Relaxed structures from a DFT study of an O vacancy near the interface of amorphous Al2O3 on bixbyite In2O3(001)

They can include metastable forms and reference structures, such as a clean host or a free molecule. Learned potentials proposed many of the starting structures, and made any amorphous part.

A reaction's end (Al44H2In48O137), relaxed in HSE06:
231
Lattice="10.1571 0 0 0 10.1571 0 0 0 26.5713" pbc="T T T"
O 6.506 3.982 0.182
O 1.954 4.498 0.18
O 3.881 9.445 0.342
In 2.676 7.743 0.928
In 0.113 4.942 1.031
In 7.892 2.671 1.139
In 7.618 7.735 1.148
In 0.226 9.809 1.077
In 2.736 2.809 1.189
In 5.348 5.419 1.23
In 5.291 0.546 1.253
O 9.325 1.219 2.079
O 1.208 6.412 2.126
O 6.326 9.08 2.133
O 4.207 4.034 2.226
O 4.013 6.782 2.316
O 1.731 9.141 2.409
O 3.676 1.338 2.531
O 8.783 4.13 2.475
O 6.789 6.328 2.52
O 9.086 8.64 2.47
O 6.519 1.71 2.633
O 1.406 3.622 2.644
In 7.842 0.105 3.332
In 2.669 5.234 3.306
In 10.033 2.656 3.649
In 0.497 7.741 3.641
In 4.938 2.681 3.74
In 5.528 7.76 3.674
In 2.691 0.147 3.971
In 7.812 5.222 4.039
O 8.855 1.244 4.816
O 1.411 1.702 4.832
O 6.465 3.688 4.809
O 9.119 6.8 4.805
O 4.022 8.737 4.767
O 3.681 4.136 4.904
O 1.736 6.338 4.871
O 6.788 9.184 4.858
O 9.229 4.017 5.238
O 6.338 6.434 5.245
O 1.272 9.099 5.189
O 4.154 1.355 5.258
In 0.207 0.484 6.215
In 2.716 2.71 6.235
In 7.841 2.673 6.163
In 5.233 4.892 6.238
In 0.153 5.574 6.219
In 2.678 7.752 6.199
In 7.758 7.795 6.2
In 5.19 10.002 6.261
H 6.874 1.14 6.625
O 1.258 4.044 7.21
O 4.122 6.444 7.193
O 9.217 9.1 7.172
O 8.695 6.343 7.545
O 1.748 1.292 7.585
O 9.157 1.712 7.644
O 6.773 3.974 7.554
O 1.321 6.799 7.636
O 6.417 8.852 7.633
O 3.589 9.132 7.552
O 3.984 3.741 7.685
H 4.957 1.192 7.78
In 7.836 0.16 8.4
In 2.666 5.268 8.444
In 4.86 7.806 8.743
In 0.513 2.714 8.771
In 5.448 2.696 8.815
In 9.96 7.766 8.764
In 2.716 0.193 9.1
In 7.743 5.212 9.064
O 6.803 1.303 9.839
O 6.413 6.824 9.808
O 9.106 3.676 9.864
O 1.335 8.771 9.883
O 8.739 9.204 9.933
O 1.693 4.15 10.004
O 3.63 6.405 9.968
O 3.964 1.767 10.079
O 6.334 4.069 10.291
O 9.179 6.431 10.315
O 4.094 9.171 10.311
O 1.237 1.377 10.353
In 7.78 2.722 11.248
In 5.184 0.541 11.334
In 0.128 4.903 11.309
In 5.239 5.626 11.276
In 2.68 7.844 11.296
In 7.725 7.792 11.263
In 0.128 10.005 11.294
In 2.631 2.703 11.407
O 4.119 4.077 12.195
O 6.298 9.157 12.207
O 9.171 1.388 12.365
O 1.234 6.45 12.354
O 6.413 1.827 12.587
O 8.745 4.131 12.639
O 6.796 6.384 12.594
O 9.096 8.78 12.622
O 4.027 6.911 12.685
O 1.683 9.215 12.66
O 1.346 3.689 12.791
O 3.606 1.345 12.903
In 7.683 0.15 13.405
In 2.741 5.311 13.409
In 4.927 2.779 13.835
In 0.395 7.774 13.792
In 9.974 2.749 13.928
In 5.514 7.774 13.923
In 7.882 5.335 14.151
In 2.547 0.091 14.293
O 3.903 4.344 14.84
O 6.987 8.982 14.85
O 8.931 7.001 14.871
O 4.167 9.093 14.992
O 1.053 1.446 15.1
O 6.724 3.601 15.06
O 8.672 1.149 15.187
O 5.798 1.297 15.175
O 6.141 6.187 15.253
O 2.131 6.306 15.261
O 9.357 4.185 15.357
O 1.103 8.936 15.429
Al 7.254 2.034 15.779
Al 7.99 8.089 15.922
Al 4.77 0.208 16.062
Al 10.137 0.2 16.096
Al 5.991 4.75 16.218
O 3.332 1.205 16.292
Al 3.088 4.978 16.306
O 1.636 3.914 16.444
Al 0.075 4.794 16.746
Al 1.705 7.335 16.677
Al 1.904 2.125 16.758
O 9.125 9.075 16.9
O 4.635 4.105 17.159
O 0.161 6.522 17.232
O 7.042 7.648 17.34
O 7.445 4.896 17.366
O 0.612 1.104 17.543
O 7.322 2.105 17.545
O 5.633 9.993 17.522
O 3.012 6.238 17.612
O 1.43 8.553 18
Al 9.829 8.135 18.328
Al 8 3.519 18.407
O 9.774 3.976 18.357
Al 7.463 6.327 18.378
O 2.416 2.814 18.516
Al 5.863 8.432 18.477
Al 4.139 3.234 18.599
Al 6.519 0.879 18.708
O 4.176 8.213 18.936
O 5.961 6.521 19.239
Al 0.724 0.711 19.28
Al 3.766 6.417 19.314
Al 2.57 8.752 19.309
O 4.992 1.832 19.382
O 8.775 6.971 19.414
Al 1.079 3.59 19.453
O 6.82 9.438 19.564
O 9.719 9.524 19.609
O 6.901 3.931 19.701
O 4.205 4.593 19.707
O 2.416 0.277 19.781
O 7.691 1.464 20.033
O 2.199 7.257 20.144
O 0.258 2.181 20.192
O 1.809 4.726 20.582
Al 5.902 5.303 20.603
Al 8.214 9.87 20.653
Al 3.93 1.014 20.778
Al 6.486 2.584 20.916
O 4.377 6.362 21.192
Al 8.516 6.829 21.23
O 3.089 2.438 21.524
Al 3.62 4.22 21.473
Al 1.591 6.285 21.485
Al 9.294 2.288 21.624
O 5.544 1.232 21.736
O 7.269 5.722 21.678
O 5.434 3.948 21.782
O 7.858 8.408 21.785
O 3.735 9.501 21.774
O 10.017 6.177 21.946
O 9.153 0.551 22.029
O 7.773 2.991 22.086
Al 4.006 7.739 22.22
O 0.195 3.404 22.554
O 2.373 7.322 22.769
O 1.476 0.947 22.938
Al 1.873 2.821 22.891
O 2.735 4.515 23.003
Al 6.916 4.242 23.084
Al 2.93 0.005 23.196
Al 6.928 8.327 23.347
Al 10.153 0.066 23.404
Al 9.958 4.992 23.362
Al 5.719 1.202 23.483
O 5.22 7.766 23.514
O 0.122 8.56 23.941
O 6.893 10.043 23.99
O 4.099 0.923 24.123
O 8.427 4.721 24.119
O 6.164 2.744 24.167
O 6.124 5.413 24.153
O 7.957 7.418 24.421
O 0.887 5.854 24.497
Al 1.763 7.658 24.498
O 2.518 9.312 24.625
O 1.684 3.027 24.66
O 9.487 1.03 24.789
Al 4.848 6.353 24.917
Al 2.4 4.783 25.021
Al 7.505 5.842 25.224
Al 7.922 0.345 25.391
O 3.154 6.8 25.381
Al 9.461 7.792 25.395
O 4.191 4.598 25.472
Al 0.468 2.202 25.61
Al 5.316 3.24 25.629
Al 3.227 0.439 25.749
O 6.061 6.729 26.288
O 0.895 8.057 26.309
O 8.621 9.147 26.322
O 4.235 1.972 26.435
O 6.938 1.169 26.524
O 8.809 6.348 26.513
O 1.592 1.113 26.554
O 9.585 3.199 26.558

A reaction's end (Al44In48O137), relaxed in HSE06:
229
Lattice="10.1571 0 0 0 10.1571 0 0 0 26.5713" pbc="T T T"
O 6.448 4.001 0.17
O 1.949 4.493 0.256
O 3.877 9.495 0.358
In 2.687 7.786 0.954
In 7.874 2.694 1.119
In 0.091 4.955 1.085
In 7.618 7.762 1.148
In 0.221 9.84 1.075
In 5.298 0.58 1.248
In 2.715 2.795 1.244
In 5.364 5.445 1.276
O 9.318 1.244 2.093
O 1.204 6.434 2.14
O 6.32 9.101 2.13
O 4.193 4.055 2.239
O 4.015 6.807 2.337
O 1.725 9.174 2.415
O 8.748 4.137 2.482
O 6.803 6.353 2.531
O 9.087 8.664 2.468
O 3.672 1.349 2.557
O 6.506 1.738 2.626
O 1.378 3.638 2.685
In 7.832 0.122 3.317
In 2.658 5.254 3.32
In 0.491 7.761 3.649
In 9.988 2.673 3.679
In 5.529 7.778 3.68
In 4.918 2.692 3.759
In 2.679 0.158 3.997
In 7.799 5.228 4.062
O 1.36 1.699 4.835
O 6.439 3.692 4.824
O 9.119 6.801 4.803
O 4.036 8.765 4.781
O 8.768 1.256 4.857
O 3.656 4.151 4.915
O 1.738 6.367 4.883
O 6.816 9.184 4.853
O 6.326 6.44 5.244
O 1.267 9.11 5.202
O 4.117 1.377 5.303
O 9.194 4.017 5.266
In 0.164 0.482 6.217
In 2.672 2.719 6.229
In 7.763 2.663 6.198
In 5.212 4.906 6.239
In 0.158 5.582 6.217
In 2.689 7.788 6.216
In 7.766 7.78 6.207
In 5.274 10.038 6.225
O 1.256 4.049 7.211
O 4.102 6.447 7.207
O 9.21 9.099 7.184
O 8.721 6.347 7.55
O 3.65 9.213 7.548
O 1.695 1.288 7.588
O 9.078 1.706 7.636
O 6.769 4.051 7.566
O 1.336 6.814 7.641
O 6.426 8.807 7.634
O 4.006 3.678 7.685
In 7.792 0.14 8.42
In 2.667 5.258 8.443
In 0.483 2.705 8.764
In 5.517 2.76 8.84
In 4.859 7.81 8.752
In 9.958 7.769 8.766
In 2.668 0.167 9.101
In 7.759 5.244 9.082
O 6.409 6.831 9.827
O 6.755 1.309 9.854
O 9.098 3.663 9.864
O 1.323 8.759 9.894
O 8.729 9.21 9.944
O 3.99 1.74 9.959
O 1.691 4.133 9.985
O 3.627 6.396 9.967
O 6.358 4.086 10.317
O 9.182 6.431 10.325
O 4.072 9.159 10.32
O 1.237 1.365 10.355
In 5.17 0.53 11.33
In 7.777 2.716 11.275
In 0.127 4.884 11.304
In 5.232 5.627 11.286
In 2.673 7.826 11.305
In 7.72 7.792 11.277
In 0.119 9.999 11.309
In 2.653 2.687 11.36
O 4.121 4.047 12.166
O 6.286 9.147 12.217
O 9.158 1.373 12.371
O 1.225 6.431 12.351
O 6.404 1.812 12.605
O 8.739 4.122 12.632
O 6.79 6.377 12.601
O 9.088 8.774 12.633
O 4.018 6.882 12.688
O 1.673 9.193 12.664
O 1.339 3.655 12.754
O 3.61 1.31 12.852
In 7.664 0.13 13.427
In 2.726 5.274 13.387
In 0.383 7.751 13.793
In 4.911 2.736 13.852
In 9.979 2.727 13.917
In 5.512 7.746 13.931
In 7.862 5.312 14.146
In 2.558 0.058 14.287
O 3.812 4.244 14.809
O 8.909 6.983 14.856
O 6.98 8.953 14.873
O 4.164 9.048 14.984
O 1.049 1.403 15.073
O 6.707 3.568 15.082
O 8.668 1.124 15.196
O 5.796 1.242 15.195
O 6.108 6.141 15.245
O 9.331 4.161 15.324
O 2.136 6.275 15.251
O 1.098 8.895 15.435
Al 7.243 2 15.787
Al 7.996 8.067 15.945
Al 4.777 0.134 16.084
Al 10.136 0.168 16.088
O 3.334 1.153 16.247
Al 6.021 4.737 16.253
Al 3.046 4.92 16.283
O 1.59 3.858 16.412
Al 1.912 2.081 16.719
Al 0.044 4.764 16.713
Al 1.662 7.284 16.669
O 9.135 9.056 16.916
O 4.624 4.091 17.119
O 0.099 6.495 17.188
O 7.453 4.873 17.392
O 7.063 7.601 17.358
O 0.636 1.065 17.526
O 7.294 2.058 17.554
O 2.842 6.111 17.638
O 5.572 9.894 17.582
O 1.458 8.486 18.025
O 9.755 3.929 18.307
Al 7.991 3.47 18.409
Al 7.591 6.318 18.401
Al 9.858 8.137 18.357
O 2.449 2.77 18.46
Al 4.167 3.199 18.561
Al 5.853 8.293 18.577
Al 6.505 0.812 18.718
O 4.141 7.987 18.971
Al 0.761 0.702 19.267
Al 1.093 3.587 19.341
Al 2.6 8.707 19.348
O 5.006 1.81 19.378
Al 3.348 6.21 19.396
O 6.213 6.592 19.401
O 8.901 6.953 19.446
O 6.817 9.407 19.596
O 9.739 9.537 19.601
O 6.932 3.905 19.722
O 4.286 4.562 19.658
O 2.459 0.258 19.763
O 7.714 1.443 20.041
O 0.302 2.191 20.158
O 1.875 4.885 20.233
O 2.119 7.325 20.309
Al 5.946 5.315 20.596
Al 8.239 9.834 20.654
Al 3.934 1.016 20.776
Al 6.492 2.569 20.919
O 4.291 6.26 21.214
Al 8.571 6.784 21.252
Al 3.699 4.244 21.417
O 3.104 2.481 21.507
Al 9.265 2.266 21.554
Al 1.671 6.163 21.639
O 5.536 1.232 21.737
O 7.314 5.677 21.732
O 5.455 3.949 21.789
O 7.902 8.373 21.794
O 3.744 9.503 21.779
O 9.184 0.537 22.011
O 10.06 6.121 21.997
O 7.762 2.947 22.108
Al 3.992 7.72 22.193
O 0.149 3.392 22.489
O 2.491 4.676 22.672
Al 1.827 2.863 22.805
O 1.504 0.98 22.946
O 2.41 7.351 22.868
Al 6.95 4.244 23.086
Al 2.947 0.006 23.208
Al 6.948 8.31 23.339
Al 0.016 0.09 23.402
Al 9.975 4.959 23.396
Al 5.738 1.203 23.482
O 5.231 7.74 23.481
O 0.128 8.588 23.961
O 6.91 10.036 23.979
O 4.12 0.932 24.129
O 6.17 2.744 24.172
O 8.447 4.697 24.161
O 6.14 5.399 24.177
O 7.962 7.41 24.438
Al 1.773 7.712 24.546
O 1.649 3.163 24.584
O 0.875 5.879 24.555
O 2.513 9.361 24.661
O 9.501 1.067 24.781
Al 4.84 6.358 24.897
Al 2.327 4.867 25.151
Al 7.51 5.836 25.244
O 4.108 4.594 25.282
Al 7.937 0.361 25.377
Al 9.465 7.799 25.401
O 3.151 6.824 25.466
Al 0.476 2.266 25.578
Al 5.269 3.283 25.581
Al 3.236 0.488 25.755
O 6.036 6.727 26.294
O 0.894 8.089 26.331
O 8.627 9.165 26.318
O 4.222 2.019 26.439
O 1.599 1.186 26.532
O 6.955 1.173 26.523
O 8.803 6.36 26.539
O 9.587 3.231 26.562
